Relaxed point defects in Rh2InTe (P21/c)

Each is one defect in a periodic cell, named by the atoms that it adds and removes. Nearby atoms may have rearranged, and its site needn't be the most stable one. Unless it was free, the lattice is the bulk crystal's, which may come from another functional.

One In vacancy (In15Rh32Te16), relaxed in r2SCAN:
63
Lattice="-0.0294 0 11.6661 7.9182 -6.5307 5.831 15.8069 0 23.3282" pbc="T T T"
Rh 2.866 -2.014 2.909
Te 1.15 -0.477 4.021
Rh 2.839 -1.35 5.805
In 4.896 -2.589 7.045
Rh 2.843 -1.902 8.724
Rh 8.711 -4.618 8.856
In 4.892 -0.658 9.986
Te 1.079 -0.493 9.961
Te 6.833 -3.765 10.504
Rh 7.079 -1.368 11.635
Rh 8.751 -5.185 11.726
Rh 2.839 -1.347 11.658
Te 8.998 -2.782 12.844
In 4.892 -2.568 12.893
In 10.929 -5.858 13.378
Rh 7.071 -1.906 14.549
Rh 8.757 -4.637 14.647
Rh 10.762 -1.976 14.575
In 4.842 -0.669 15.767
Te 8.998 -0.51 15.767
Te 6.807 -3.765 16.336
In 10.921 -3.995 16.363
Rh 13.034 -5.164 17.548
Rh 8.653 -5.144 17.544
Rh 7.078 -1.383 17.46
Rh 10.743 -1.362 17.48
Te 8.992 -2.812 18.699
In 12.806 -2.619 18.72
Te 14.723 -6.035 19.277
Rh 7.033 -1.891 20.376
Rh 10.756 -1.936 20.381
Rh 12.954 -4.622 20.498
Rh 16.68 -4.638 20.487
In 12.795 -0.683 21.627
Te 8.968 -0.505 21.585
In 10.889 -3.958 22.109
Te 14.72 -3.777 22.138
Rh 14.964 -1.365 23.285
Rh 10.731 -1.343 23.301
Rh 12.95 -5.196 23.373
Rh 16.659 -5.153 23.394
Te 16.892 -2.753 24.512
In 12.781 -2.592 24.542
In 18.839 -5.863 25.041
Te 14.719 -6.029 25.08
Rh 14.965 -1.899 26.205
Rh 12.939 -4.599 26.297
Rh 16.645 -4.634 26.301
In 12.772 -0.68 27.479
In 18.83 -3.974 27.99
Te 14.732 -3.77 27.993
Rh 14.983 -1.378 29.104
Rh 16.63 -5.176 29.23
Rh 20.889 -5.205 29.21
Te 16.887 -2.776 30.347
Te 22.646 -6.032 30.936
In 18.83 -5.879 30.892
Rh 14.982 -1.893 32.037
Rh 20.862 -4.597 32.134
In 18.817 -3.912 33.811
Rh 20.867 -5.181 35.048
Te 22.641 -6.038 36.745
Rh 20.856 -4.606 37.953
